Relaxed crystal structures

Rb2KBiF6 (Fm-3m), relaxed in HSE06:
{"group": "Fm-3m", "cell": {"a": 9.574}, "sites": [["Rb", "8c", 0.25, 0.25, 0.25], ["K", "4a", 0, 0, 0], ["Bi", "4b", 0.5, 0.5, 0.5], ["F", "24e", 0.2652, 0, 0]]}

NaTl2BiF6 (Fm-3m), relaxed in HSE06:
{"group": "Fm-3m", "cell": {"a": 9.078}, "sites": [["Tl", "8c", 0.25, 0.25, 0.25], ["Na", "4a", 0, 0, 0], ["Bi", "4b", 0.5, 0.5, 0.5], ["F", "24e", 0.252, 0, 0]]}
